Relaxed point defects in In4GeSb2Te (I-42m)

Each is one defect in a periodic cell, named by the atoms that it adds and removes. Nearby atoms may have rearranged, and its site needn't be the most stable one. Unless it was free, the lattice is the bulk crystal's, which may come from another functional.

One In vacancy (Ge6In23Sb12Te6, charge +1), relaxed in r2SCAN+rVV10:
47
Lattice="3.2209 -9.6627 -6.4489 3.2209 9.6627 -6.4489 9.6627 -3.2209 6.4489" pbc="T T T"
Sb 6.742 2.697 -9.857
Sb 6.548 -3.211 -9.604
In 8.261 -1.568 -8.054
In 4.821 1.713 -8.007
In 4.851 -4.725 -7.949
Ge 9.663 -3.143 -6.465
Te 12.795 0.009 -6.484
Ge 3.297 3.228 -6.466
Ge 3.287 -3.26 -6.444
Te 6.425 -0.052 -6.351
Ge 9.644 3.196 -6.396
Te 6.345 -6.541 -6.324
In 8.12 -4.687 -4.987
In 4.723 4.733 -4.877
In 4.664 -1.793 -4.778
In 11.137 -1.77 -4.802
In 8.172 1.711 -4.824
In 14.591 -4.748 -4.672
Sb 5.97 -9.274 -3.434
Sb 9.621 -6.397 -3.266
Sb 6.431 -3.285 -3.197
Sb 9.639 -0.024 -3.167
Sb 3.286 0.055 -3.169
Sb 6.47 3.277 -3.225
Sb 12.853 -3.226 -3.109
In 7.788 -7.873 -1.684
In 4.953 -5.147 -1.672
In 11.377 -11.282 -1.641
In 1.54 -1.501 -1.626
In 11.428 1.458 -1.564
In 7.917 5.022 -1.562
In 11.36 -5.047 -1.52
In 7.863 -1.515 -1.532
In 4.958 1.639 -1.513
Ge 12.616 6.219 -0.166
Te 3.248 -3.243 -0.063
Te 9.669 -3.221 0.043
Ge 6.459 0.109 -0.008
Te 9.715 3.271 -0.009
In 11.551 -8.101 1.507
In 4.823 -1.286 1.497
In 7.899 -4.956 1.574
In 11.472 -1.482 1.577
In 7.953 1.509 1.637
Sb 9.732 -6.515 3.202
Sb 6.368 -3.118 3.199
Sb 9.766 0.062 3.23

One In vacancy (Ge6In23Sb12Te6, charge -1), loosely relaxed in r2SCAN+rVV10:
47
Lattice="3.2209 -9.6627 -6.4489 3.2209 9.6627 -6.4489 9.6627 -3.2209 6.4489" pbc="T T T"
Sb 6.499 2.844 -9.937
Sb 6.405 -3.235 -9.692
In 8.191 -1.727 -8.121
In 4.661 1.713 -8.096
In 4.752 -4.762 -7.993
Ge 9.686 -3.183 -6.513
Te 6.379 -0.048 -6.453
Ge 3.241 3.246 -6.479
Ge 9.615 3.158 -6.486
Te 6.348 -6.524 -6.358
Ge 3.862 -9.002 -5.641
In 8.151 -4.713 -5.017
In 14.874 -4.45 -4.907
In 11.137 -1.739 -4.875
In 8.123 1.703 -4.883
In 4.719 4.734 -4.891
In 4.631 -1.8 -4.82
Sb 6.068 -9.542 -3.518
Sb 9.606 -6.452 -3.275
Sb 6.441 -3.284 -3.241
Sb 12.836 -3.291 -3.235
Sb 9.624 -0.022 -3.215
Sb 6.438 3.236 -3.223
Sb 3.192 -0.001 -3.149
In 7.754 -7.994 -1.771
In 4.891 -5.151 -1.77
In 11.359 -5.049 -1.572
In 7.866 -1.512 -1.553
In 11.376 1.499 -1.591
In 7.972 4.967 -1.592
In 4.924 1.552 -1.525
In 11.643 -11.607 -1.394
In 1.297 -1.273 -1.399
Te 9.638 -9.696 -0.081
Te 3.218 -3.211 -0.084
Ge 12.87 -6.501 0.005
Te 9.661 -3.237 0.015
Ge 6.433 0.027 0.008
Te 9.761 3.315 0.043
In 11.427 -8.025 1.591
In 7.867 -5.012 1.556
In 11.454 -1.459 1.59
In 4.891 -1.398 1.614
In 7.955 1.469 1.595
Sb 6.503 -3.179 3.248
Sb 9.684 -6.402 3.261
Sb 9.67 -0.049 3.271

One In vacancy (Ge6In23Sb12Te6, charge -3), loosely relaxed in r2SCAN+rVV10:
47
Lattice="3.2209 -9.6627 -6.4489 3.2209 9.6627 -6.4489 9.6627 -3.2209 6.4489" pbc="T T T"
Sb 6.436 -3.21 -9.65
In 8.301 -1.678 -8.14
In 4.75 1.846 -8.116
In 4.752 -4.749 -7.983
Ge 9.661 -3.198 -6.477
Te 6.426 -0.012 -6.475
Ge 3.24 3.222 -6.463
Te 6.371 -6.532 -6.378
Ge 3.635 -9.255 -5.972
In 8.139 -4.736 -4.978
In 14.774 -4.549 -4.905
In 4.669 -1.755 -4.872
In 11.158 -1.767 -4.864
In 8.18 1.742 -4.9
In 4.694 4.737 -4.874
Sb 6.092 -9.483 -3.555
Sb 3.361 -6.778 -3.536
Sb 9.61 -6.463 -3.245
Sb 6.415 -3.276 -3.244
Sb 12.884 -3.241 -3.192
Sb 3.2 -0.029 -3.18
Sb 9.646 -0.014 -3.218
Sb 6.44 3.224 -3.229
In 7.764 -8.064 -1.731
In 4.821 -5.124 -1.726
In 11.399 -5.03 -1.583
In 7.862 -1.497 -1.578
In 11.413 1.498 -1.58
In 7.942 4.986 -1.593
In 4.931 1.52 -1.538
In 11.55 -11.55 -1.364
In 1.346 -1.334 -1.368
Ge 6.42 -6.468 -0.097
Te 9.629 -9.652 -0.027
Ge 12.86 -6.506 0.024
Te 3.251 -3.239 -0.033
Te 9.659 -3.227 0
Ge 6.409 -0.012 0.022
Te 9.696 3.263 0.034
In 7.864 -5.006 1.559
In 11.432 -1.463 1.613
In 7.928 1.459 1.589
In 11.442 -8.004 1.696
In 4.878 -1.403 1.691
Sb 9.682 -6.375 3.259
Sb 6.5 -3.178 3.252
Sb 9.643 -0.031 3.27

One In vacancy (Ge6In23Sb12Te6, charge -2, atomic moments summing to 0.5 μB), loosely relaxed in r2SCAN+rVV10:
47
Lattice="3.2209 -9.6627 -6.4489 3.2209 9.6627 -6.4489 9.6627 -3.2209 6.4489" pbc="T T T"
Sb 6.424 -3.223 -9.668
In 8.253 -1.703 -8.129
In 4.713 1.77 -8.1
In 4.751 -4.762 -8
Ge 9.669 -3.2 -6.49
Te 6.416 -0.029 -6.463
Te 12.844 0.004 -6.48
Ge 3.24 3.231 -6.47
Te 6.359 -6.529 -6.378
Ge 3.691 -9.193 -5.883
In 8.135 -4.734 -4.999
In 14.801 -4.529 -4.911
In 4.651 -1.768 -4.86
In 11.144 -1.762 -4.864
In 8.161 1.729 -4.892
In 4.704 4.731 -4.881
Sb 6.082 -9.487 -3.512
Sb 3.338 -6.791 -3.488
Sb 9.604 -6.46 -3.263
Sb 6.424 -3.275 -3.254
Sb 12.865 -3.27 -3.212
Sb 3.194 -0.018 -3.176
Sb 9.635 -0.019 -3.219
Sb 6.439 3.228 -3.229
In 7.769 -8.022 -1.728
In 4.872 -5.122 -1.729
In 11.374 -5.039 -1.587
In 7.858 -1.503 -1.575
In 11.396 1.494 -1.588
In 7.951 4.976 -1.596
In 4.923 1.533 -1.544
In 11.571 -11.55 -1.36
In 1.355 -1.312 -1.363
Ge 6.422 -6.473 -0.054
Ge 12.873 -6.499 -0.002
Te 3.252 -3.234 -0.041
Te 9.658 -3.23 -0.001
Ge 6.418 0.012 0.006
Te 9.717 3.276 0.03
In 11.45 -8.002 1.638
In 7.877 -4.998 1.569
In 11.434 -1.462 1.601
In 7.936 1.465 1.586
In 4.886 -1.386 1.653
Sb 9.7 -6.386 3.277
Sb 6.499 -3.167 3.261
Sb 9.645 -0.041 3.264

One Ge vacancy (Ge5In24Sb12Te6, charge -2), relaxed in r2SCAN+rVV10:
47
Lattice="3.2209 -9.6627 -6.4489 3.2209 9.6627 -6.4489 9.6627 -3.2209 6.4489" pbc="T T T"
Sb 6.543 -3.262 -9.64
In 8.287 -1.694 -8.065
In 4.704 1.75 -8.085
In 4.763 -4.66 -7.978
Ge 9.708 -3.209 -6.46
Ge 9.629 3.205 -6.465
Te 6.389 -6.474 -6.372
Ge 3.218 -3.206 -6.414
Te 6.398 -0.041 -6.413
Ge 3.253 3.196 -6.449
In 4.158 -8.404 -5.247
In 15.199 -4.649 -5.145
In 8.141 -4.632 -4.894
In 11.299 -1.81 -4.906
In 8.225 1.656 -4.868
In 4.78 4.661 -4.867
In 4.558 -1.711 -4.717
Sb 6.276 -9.506 -3.393
Sb 13.164 -3.325 -3.42
Sb 3.255 -6.451 -3.267
Sb 9.662 -6.369 -3.238
Sb 6.401 -3.199 -3.17
Sb 9.726 -0.12 -3.244
Sb 6.487 3.141 -3.205
Sb 12.809 3.227 -3.232
Sb 2.975 -0.055 -2.967
In 7.881 -7.925 -1.657
In 11.534 -4.942 -1.66
In 11.388 1.438 -1.574
In 7.968 4.948 -1.585
In 4.859 -4.936 -1.532
In 7.934 -1.481 -1.528
In 4.903 1.461 -1.541
In 0.725 -1.217 -1.302
Te 9.758 -9.727 -0.117
Te 9.713 -3.235 0.015
Te 3.095 -3.091 -0.02
Ge 6.426 -0.001 0.033
Te 9.746 3.259 0.022
In 11.366 -7.925 1.6
In 7.83 -4.967 1.589
In 4.912 -1.455 1.646
In 7.91 1.539 1.553
In 11.46 -1.452 1.653
Sb 9.693 0.112 3.202
Sb 6.515 -3.137 3.302
In 8.67 -1.906 4.93

One Ge vacancy (Ge5In24Sb12Te6, charge -4), relaxed in r2SCAN+rVV10:
47
Lattice="3.2209 -9.6627 -6.4489 3.2209 9.6627 -6.4489 9.6627 -3.2209 6.4489" pbc="T T T"
Sb 6.371 -3.115 -9.759
In 4.721 -4.713 -8.101
In 8.239 -1.773 -8.112
In 4.67 1.8 -8.102
Ge 9.699 -3.212 -6.462
Te 6.439 0 -6.484
Te 6.42 -6.472 -6.446
In 4.317 -8.572 -5.349
In 14.985 -4.321 -5.288
In 8.192 -4.716 -4.915
In 4.651 -1.719 -4.875
In 8.182 1.75 -4.878
In 4.685 4.754 -4.852
In 11.186 -1.755 -4.839
Sb 6.329 -9.566 -3.336
Sb 3.307 -6.554 -3.34
Sb 12.976 -3.288 -3.293
Sb 9.664 -6.464 -3.223
Sb 6.427 -3.233 -3.244
Sb 3.115 -0.068 -3.178
Sb 9.665 0 -3.21
Sb 6.434 3.23 -3.214
In 7.881 -7.983 -1.585
In 4.908 -5.011 -1.596
In 11.447 -4.954 -1.594
In 7.882 -1.471 -1.557
In 4.921 1.443 -1.608
In 11.432 1.557 -1.605
In 7.989 4.982 -1.602
In 11.765 -11.745 -1.108
In 1.162 -1.124 -1.129
Te 9.675 -9.674 -0.002
Ge 12.885 -6.491 -0.007
Ge 6.453 -6.433 -0.014
Te 3.221 -3.206 -0.015
Te 9.653 -3.215 0.015
Ge 6.388 -0.013 0.035
Ge 12.884 0.034 -0.012
Te 9.689 3.252 0.038
In 7.883 -4.992 1.649
In 11.425 -1.422 1.631
In 7.958 1.436 1.572
In 11.382 -7.931 1.653
In 4.938 -1.517 1.673
Sb 9.754 -6.301 3.3
Sb 6.576 -3.133 3.32
Sb 9.579 -0.095 3.305

One Ge vacancy (Ge5In24Sb12Te6, charge +1, atomic moments summing to 0.5 μB), relaxed in r2SCAN+rVV10:
47
Lattice="3.2209 -9.6627 -6.4489 3.2209 9.6627 -6.4489 9.6627 -3.2209 6.4489" pbc="T T T"
Sb 6.505 -3.307 -9.733
Sb 9.718 -0.112 -9.635
Sb 6.319 3.311 -9.62
In 4.653 -4.625 -8.049
In 8.095 -1.789 -7.978
In 4.637 1.64 -8.037
Te 6.479 -6.383 -6.506
Ge 9.681 -3.22 -6.469
Ge 3.234 3.193 -6.473
Ge 9.642 3.197 -6.475
Te 6.367 -0.04 -6.386
In 14.955 -4.771 -5.181
In 11.24 -1.792 -4.922
In 8.227 1.667 -4.893
In 4.799 4.633 -4.931
In 8.183 -4.622 -4.838
In 4.544 -1.73 -4.693
In 5.103 -7.749 -4.448
Sb 13.099 -3.314 -3.459
Sb 9.713 -0.101 -3.277
Sb 6.456 3.117 -3.254
Sb 9.601 6.379 -3.254
Sb 9.668 -6.41 -3.244
Sb 6.409 -3.198 -3.177
Sb 12.856 3.283 -3.132
Sb 2.933 -0.076 -2.964
In 11.489 -4.916 -1.69
In 7.975 -7.933 -1.576
In 7.972 -1.497 -1.556
In 4.936 1.378 -1.626
In 11.394 1.411 -1.621
In 7.866 4.894 -1.589
In 4.897 -4.891 -1.508
In 0.695 -1.083 -1.244
Te 3.061 -3.091 -0.062
Te 9.69 3.203 -0.056
Te 9.787 -9.715 -0.032
Ge 12.886 -6.353 -0.012
Te 9.715 -3.242 -0.006
Ge 6.476 0.001 -0.026
In 4.978 -1.526 1.47
In 11.381 -7.799 1.55
In 7.912 -5.018 1.561
In 11.482 -1.5 1.614
In 7.902 1.507 1.56
Sb 9.698 0.043 3.174
In 8.313 -1.871 4.711

One Ge vacancy (Ge5In24Sb12Te6, charge -1, atomic moments summing to 0.5 μB), loosely relaxed in r2SCAN+rVV10:
47
Lattice="3.2209 -9.6627 -6.4489 3.2209 9.6627 -6.4489 9.6627 -3.2209 6.4489" pbc="T T T"
Sb 6.556 -3.309 -9.622
In 4.678 1.736 -8.071
In 4.727 -4.657 -7.988
In 8.267 -1.722 -8.047
Ge 9.713 -3.218 -6.456
Ge 9.623 3.202 -6.471
Te 6.415 -6.437 -6.435
Te 6.389 -0.039 -6.416
Ge 3.255 3.19 -6.437
Te 6.39 6.507 -6.434
In 4.25 -8.286 -5.247
In 15.159 -4.754 -5.125
In 8.148 -4.631 -4.884
In 11.276 -1.806 -4.895
In 8.219 1.646 -4.882
In 4.799 4.637 -4.863
In 4.549 -1.721 -4.719
Sb 6.267 -9.576 -3.408
Sb 13.167 -3.313 -3.431
Sb 3.18 -6.437 -3.292
Sb 9.658 -6.381 -3.25
Sb 6.404 -3.193 -3.183
Sb 9.733 -0.098 -3.24
Sb 6.511 3.14 -3.206
Sb 12.789 3.269 -3.201
Sb 2.962 -0.058 -2.965
In 7.847 -7.906 -1.687
In 11.531 -4.946 -1.685
In 4.887 -4.971 -1.578
In 11.404 1.438 -1.564
In 4.91 1.453 -1.571
In 7.977 4.952 -1.581
In 7.942 -1.474 -1.54
In 11.875 -11.452 -1.445
In 0.823 -1.281 -1.192
Te 9.686 -9.672 -0.082
Ge 12.867 -6.414 0.025
Te 9.712 -3.232 -0.008
Ge 6.43 0.004 0.008
Te 9.718 3.225 0.01
In 7.895 1.525 1.542
In 11.32 -7.87 1.582
In 7.83 -4.943 1.573
In 4.967 -1.468 1.636
In 11.45 -1.456 1.649
Sb 9.681 0.118 3.183
Sb 6.562 -3.125 3.351

One Ge vacancy (Ge5In24Sb12Te6, charge -3, atomic moments summing to 0.6 μB), relaxed in r2SCAN+rVV10:
47
Lattice="3.2209 -9.6627 -6.4489 3.2209 9.6627 -6.4489 9.6627 -3.2209 6.4489" pbc="T T T"
Sb 6.366 -3.109 -9.754
In 4.738 -4.706 -8.076
In 8.225 -1.767 -8.101
In 4.66 1.786 -8.09
Ge 9.696 -3.205 -6.465
Te 6.427 0 -6.472
Te 6.425 -6.463 -6.424
Ge 3.23 -3.256 -6.449
In 4.351 -8.572 -5.329
In 14.981 -4.334 -5.278
In 8.197 -4.705 -4.912
In 4.66 -1.737 -4.855
In 8.174 1.746 -4.88
In 4.674 4.762 -4.853
In 11.192 -1.757 -4.848
Sb 6.335 -9.561 -3.308
Sb 3.297 -6.562 -3.321
Sb 12.979 -3.287 -3.296
Sb 9.668 -6.455 -3.219
Sb 6.435 -3.235 -3.229
Sb 3.143 -0.039 -3.164
Sb 9.658 -0.012 -3.223
Sb 6.427 3.233 -3.227
In 7.908 -7.98 -1.58
In 4.905 -5 -1.597
In 11.45 -4.959 -1.596
In 4.937 1.469 -1.583
In 11.392 1.528 -1.585
In 7.966 4.956 -1.583
In 7.894 -1.478 -1.549
In 11.778 -11.782 -1.257
In 1.142 -1.096 -1.262
Te 9.738 -9.713 -0.002
Ge 6.457 -6.439 0
Te 9.663 -3.221 0.027
Te 3.162 -3.148 -0.03
Ge 6.404 -0.012 0.033
Ge 12.878 0.034 -0.005
Te 9.683 3.244 0.051
In 11.414 -7.927 1.648
In 7.881 -4.987 1.649
In 11.427 -1.424 1.63
In 7.946 1.439 1.586
In 4.929 -1.483 1.663
Sb 9.719 -6.34 3.311
Sb 6.522 -3.162 3.304
Sb 9.606 -0.074 3.31

One Sb vacancy (Ge6In24Sb11Te6, charge +1), relaxed in r2SCAN+rVV10:
47
Lattice="3.2209 -9.6627 -6.4489 3.2209 9.6627 -6.4489 9.6627 -3.2209 6.4489" pbc="T T T"
Sb 6.477 -3.188 -9.722
In 4.737 -4.618 -8.062
In 8.216 -1.681 -8.098
In 4.361 1.475 -7.753
Te 6.4 -6.411 -6.467
Ge 9.665 -3.17 -6.5
Te 6.417 -0.04 -6.42
Ge 9.755 3.073 -6.343
In 4.281 -7.746 -4.877
In 8.201 -4.697 -4.945
In 14.681 -4.684 -4.932
In 4.586 -1.795 -4.877
In 11.141 -1.73 -4.895
In 8.13 1.72 -4.796
In 4.744 4.701 -4.847
Sb 6.196 -9.427 -3.334
Sb 9.652 -6.459 -3.293
Sb 12.839 -3.319 -3.273
Sb 6.437 -3.225 -3.289
Sb 3.221 0.022 -3.237
Sb 9.656 -0.031 -3.213
Sb 6.437 3.243 -3.181
In 11.34 -11.431 -1.65
In 7.92 -7.956 -1.653
In 11.418 1.536 -1.671
In 1.441 -1.454 -1.626
In 7.888 -1.484 -1.555
In 4.947 1.48 -1.563
In 7.947 5.031 -1.608
In 11.358 -5.069 -1.547
In 5.328 -4.722 -1.227
Te 9.688 3.257 -0.06
Ge 12.875 -12.807 -0.04
Te 9.683 -9.669 -0.005
Ge 12.823 -6.57 0.037
Te 3.214 -3.179 -0.004
Te 9.672 -3.233 -0.006
Ge 6.437 0.025 0.009
Ge 12.835 0.123 0.018
In 7.976 1.48 1.543
In 8.081 -5.078 1.634
In 11.397 -1.449 1.596
In 4.861 -1.338 1.596
In 11.916 -8.496 1.663
Sb 6.428 -3.23 3.095
Sb 9.965 -6.657 3.153
Sb 9.675 0.032 3.238

One Sb vacancy (Ge6In24Sb11Te6, charge +3), relaxed in r2SCAN+rVV10:
47
Lattice="3.2209 -9.6627 -6.4489 3.2209 9.6627 -6.4489 9.6627 -3.2209 6.4489" pbc="T T T"
Sb 6.476 -3.248 -9.664
Sb 9.645 0.016 -9.591
In 4.718 -4.757 -8.083
In 8.172 -1.785 -7.997
In 4.388 1.479 -7.718
Te 6.467 -6.434 -6.459
Ge 3.343 -3.182 -6.532
Ge 9.677 -3.224 -6.447
Te 6.443 -0.027 -6.41
Ge 9.703 3.105 -6.366
In 4.952 -8.515 -5.197
In 14.666 -4.779 -4.862
In 8.228 -4.708 -4.865
In 11.104 -1.727 -4.872
In 4.647 -1.733 -4.807
In 8.136 1.732 -4.801
In 4.759 4.7 -4.828
Sb 9.714 -6.443 -3.26
Sb 6.441 -3.228 -3.271
Sb 12.908 -3.222 -3.316
Sb 9.614 -0.043 -3.224
Sb 3.223 0.051 -3.229
Sb 6.46 3.242 -3.186
Sb 12.867 3.204 -3.16
Sb 9.646 6.447 -3.231
In 11.403 -11.362 -1.663
In 7.958 -7.853 -1.626
In 11.425 -4.949 -1.616
In 1.489 -1.431 -1.625
In 11.32 1.437 -1.597
In 5.005 1.468 -1.58
In 7.938 4.982 -1.557
In 7.894 -1.502 -1.544
In 5.28 -4.699 -1.235
Ge 12.759 6.404 -0.075
Te 9.635 -9.668 -0.04
Te 3.196 -3.173 0.014
Te 9.676 -3.244 -0.013
Ge 6.428 -0.017 0.006
Ge 12.863 0.124 0.037
Te 9.667 3.223 -0.007
In 11.138 -7.586 1.24
In 7.923 1.466 1.532
In 7.926 -4.952 1.605
In 11.402 -1.475 1.551
In 4.958 -1.436 1.621
Sb 9.667 0.013 3.167

One Sb vacancy (Ge6In24Sb11Te6, charge -1), relaxed in r2SCAN+rVV10:
47
Lattice="3.2209 -9.6627 -6.4489 3.2209 9.6627 -6.4489 9.6627 -3.2209 6.4489" pbc="T T T"
Sb 6.509 -3.101 -9.637
In 4.755 -4.63 -8.066
In 8.269 -1.579 -7.985
In 5.228 2.233 -8.003
Te 6.445 -6.412 -6.471
Ge 9.637 3.145 -6.469
Ge 3.28 3.226 -6.481
Te 6.407 6.414 -6.465
Ge 3.222 -3.267 -6.442
Ge 9.681 -3.15 -6.396
Te 6.43 0 -6.36
In 4.194 -7.661 -4.936
In 8.14 -4.646 -4.845
In 14.651 -4.6 -4.848
In 4.725 -1.878 -4.815
In 11.224 -1.745 -4.783
In 8.256 1.656 -4.794
In 4.636 4.748 -4.831
Sb 6.182 -9.369 -3.36
Sb 9.778 -6.365 -3.268
Sb 6.446 3.23 -3.251
Sb 3.24 -0.066 -3.231
Sb 6.192 -3.569 -3.078
Sb 13.166 -2.94 -3.097
Sb 9.596 -0.134 -3.096
In 11.36 -11.448 -1.669
In 7.938 -7.866 -1.673
In 11.569 -4.865 -1.602
In 1.432 -1.542 -1.616
In 4.97 1.471 -1.603
In 11.419 1.464 -1.58
In 7.873 4.996 -1.567
In 4.449 -5.539 -1.55
In 7.731 -1.658 -1.544
Te 9.638 -9.676 -0.068
Te 9.667 -3.262 -0.006
Ge 6.407 -0.005 0.016
Te 9.689 3.269 -0.006
In 11.822 -8.409 1.535
In 11.481 -1.523 1.542
In 7.935 -5.055 1.555
In 4.792 -1.361 1.578
In 7.972 1.458 1.553
Sb 9.823 -6.661 3.107
Sb 6.364 -3.221 3.129
Sb 9.735 -0.009 3.194
Ge 9.663 -3.175 6.399

One Sb vacancy (Ge6In24Sb11Te6, charge -3), relaxed in r2SCAN+rVV10:
47
Lattice="3.2209 -9.6627 -6.4489 3.2209 9.6627 -6.4489 9.6627 -3.2209 6.4489" pbc="T T T"
Sb 6.462 -3.183 -9.696
In 5.411 1.951 -8.324
In 4.755 -4.666 -7.999
In 8.279 -1.711 -8.044
Ge 3.488 3.096 -6.664
Ge 3.229 -3.259 -6.391
Ge 9.692 -3.246 -6.429
Ge 16.046 -3.167 -6.417
Te 6.513 -0.064 -6.376
Te 6.325 -6.489 -6.328
In 8.147 -4.713 -4.861
In 14.536 -4.667 -4.868
In 11.207 -1.768 -4.851
In 8.256 1.768 -4.889
In 4.653 4.718 -4.936
In 4.789 -1.828 -4.83
In 2.435 -5.039 -4.551
In 3.863 -7.844 -4.506
Sb 6.199 -9.423 -3.303
Sb 6.413 3.227 -3.255
Sb 9.686 -6.456 -3.204
Sb 3.251 -0.038 -3.214
Sb 9.664 -0.025 -3.201
Sb 6.355 -3.408 -3.096
Sb 12.991 -3.096 -3.095
In 4.276 -5.234 -1.891
In 11.342 -11.401 -1.587
In 11.469 -4.963 -1.564
In 1.381 -1.454 -1.579
In 7.844 -1.519 -1.595
In 11.552 1.421 -1.633
In 7.922 4.954 -1.602
In 7.846 -7.905 -1.531
In 4.924 1.521 -1.533
Ge 6.239 -6.294 -0.181
Te 9.692 3.149 -0.056
Te 9.677 -3.207 0.009
Te 3.188 -3.135 0.009
Ge 6.426 0.015 0.019
Te 9.695 -9.595 0.056
In 7.887 -5.053 1.499
In 11.576 -1.467 1.486
In 4.821 -1.341 1.614
In 7.959 1.441 1.607
Sb 9.828 -6.558 3.087
Sb 6.403 -3.196 3.152
Sb 9.762 -0.034 3.206

One Sb vacancy (Ge6In24Sb11Te6, charge -2, atomic moments summing to 0.5 μB), relaxed in r2SCAN+rVV10:
47
Lattice="3.2209 -9.6627 -6.4489 3.2209 9.6627 -6.4489 9.6627 -3.2209 6.4489" pbc="T T T"
Sb 6.49 -3.155 -9.661
In 5.351 2.104 -8.207
In 4.751 -4.656 -8.032
In 8.277 -1.65 -8.012
Ge 3.404 3.145 -6.594
Te 6.356 -6.464 -6.381
Ge 3.229 -3.248 -6.43
Ge 9.687 -3.211 -6.415
Te 6.475 -0.028 -6.379
Te 6.406 6.47 -6.447
In 8.135 -4.69 -4.861
In 14.597 -4.649 -4.854
In 4.642 4.722 -4.889
In 4.757 -1.839 -4.833
In 11.217 -1.771 -4.82
In 8.258 1.706 -4.838
In 4.005 -7.726 -4.677
Sb 6.192 -9.393 -3.316
Sb 6.43 3.226 -3.252
Sb 9.725 -6.416 -3.242
Sb 9.638 -0.085 -3.155
Sb 3.247 -0.042 -3.227
Sb 6.271 -3.48 -3.101
Sb 13.082 -3.025 -3.101
In 4.398 -5.392 -1.706
In 11.364 -11.428 -1.619
In 7.898 -7.883 -1.591
In 11.509 -4.911 -1.597
In 7.788 -1.586 -1.579
In 1.421 -1.481 -1.585
In 11.488 1.435 -1.601
In 4.938 1.504 -1.561
In 7.903 4.966 -1.585
Ge 6.338 -6.403 -0.08
Ge 12.858 -12.832 0.013
Te 9.668 -9.639 -0.002
Te 9.669 -3.229 -0.004
Ge 6.41 0.002 0.011
Te 9.692 3.2 -0.027
In 7.914 -5.037 1.535
In 11.532 -1.486 1.504
In 4.803 -1.351 1.596
In 7.958 1.441 1.578
In 11.898 -8.321 1.677
Sb 9.818 -6.588 3.116
Sb 6.386 -3.201 3.152
Sb 9.747 -0.025 3.196

One Sb vacancy (Ge6In24Sb11Te6, charge -4, atomic moments summing to 0.5 μB), relaxed in r2SCAN+rVV10:
47
Lattice="3.2209 -9.6627 -6.4489 3.2209 9.6627 -6.4489 9.6627 -3.2209 6.4489" pbc="T T T"
Sb 6.45 -3.191 -9.69
In 5.293 2.05 -8.415
In 4.728 -4.649 -7.968
In 8.251 -1.707 -8.034
Ge 3.43 3.108 -6.641
Te 6.388 -6.479 -6.386
Ge 9.678 -3.24 -6.432
Te 6.459 -0.037 -6.427
Ge 3.269 -9.523 -6.32
Ge 3.161 -3.334 -6.31
In 8.154 -4.707 -4.858
In 14.577 -4.622 -4.865
In 4.778 -1.841 -4.854
In 11.207 -1.788 -4.854
In 8.259 1.752 -4.945
In 4.661 4.723 -4.946
In 4.03 -7.718 -4.394
In 2.248 -5.122 -4.446
Sb 6.252 -9.496 -3.316
Sb 6.443 3.228 -3.285
Sb 9.67 -6.465 -3.196
Sb 3.25 -0.038 -3.223
Sb 9.691 -0.003 -3.227
Sb 6.369 -3.388 -3.105
Sb 12.96 -3.131 -3.083
In 4.345 -5.379 -2.034
In 7.878 -1.508 -1.625
In 4.951 1.526 -1.568
In 11.537 1.47 -1.616
In 7.917 4.968 -1.609
In 11.388 -11.427 -1.543
In 7.844 -7.95 -1.54
In 11.481 -5.009 -1.535
In 1.395 -1.432 -1.522
Ge 6.262 -6.302 -0.209
Te 9.684 -9.623 0.039
Te 3.231 -3.198 -0.043
Te 9.675 -3.213 0.008
Ge 6.436 0.005 -0.007
Te 9.679 3.189 -0.032
In 7.857 -5.048 1.506
In 11.538 -1.45 1.512
In 4.842 -1.392 1.578
In 7.937 1.443 1.607
Sb 9.778 -6.472 3.121
Sb 6.427 -3.184 3.172
Sb 9.736 -0.02 3.229

One Te vacancy (Ge6In24Sb12Te5, charge -2), relaxed in r2SCAN+rVV10:
47
Lattice="3.2209 -9.6627 -6.4489 3.2209 9.6627 -6.4489 9.6627 -3.2209 6.4489" pbc="T T T"
Ge 6.45 0.005 -12.879
Sb 6.507 -3.181 -9.756
Sb 6.385 3.205 -9.71
In 4.741 -4.544 -8.031
In 7.663 -1.191 -7.987
In 5.238 1.174 -7.983
Ge 9.4 -2.93 -6.577
Ge 3.446 2.888 -6.59
Te 6.415 6.375 -6.474
Te 6.484 -6.326 -6.419
Ge 3.571 -2.878 -6.346
Ge 9.32 2.834 -6.294
In 11.131 -1.694 -4.958
In 4.737 -8.118 -4.897
In 14.542 -4.755 -4.934
In 5.317 -1.191 -4.898
In 7.555 1.065 -4.936
In 4.651 4.567 -4.914
In 8.252 -4.538 -4.795
Sb 12.879 -3.175 -3.287
Sb 6.446 3.175 -3.253
Sb 6.434 -9.643 -3.24
Sb 9.693 -6.38 -3.16
Sb 3.268 -0.045 -3.213
Sb 9.625 -0.045 -3.234
Sb 9.638 6.45 -3.216
Sb 6.396 -3.232 -3.133
In 11.472 -11.382 -1.607
In 4.972 -5.131 -1.551
In 1.45 -1.491 -1.581
In 11.553 1.285 -1.641
In 7.737 5.099 -1.614
In 7.852 -7.87 -1.549
In 11.504 -4.912 -1.517
In 7.978 -1.567 -1.495
In 4.922 1.527 -1.545
Te 9.623 3.187 -0.134
Te 9.775 -9.547 -0.037
Ge 6.438 0.002 -0.015
Te 9.587 -3.357 0.152
In 11.627 -7.709 1.535
In 4.93 -1.491 1.543
In 7.651 -5.204 1.631
In 11.473 -1.5 1.595
In 7.893 1.499 1.586
Sb 9.663 -6.475 3.182
Sb 9.728 0.073 3.214
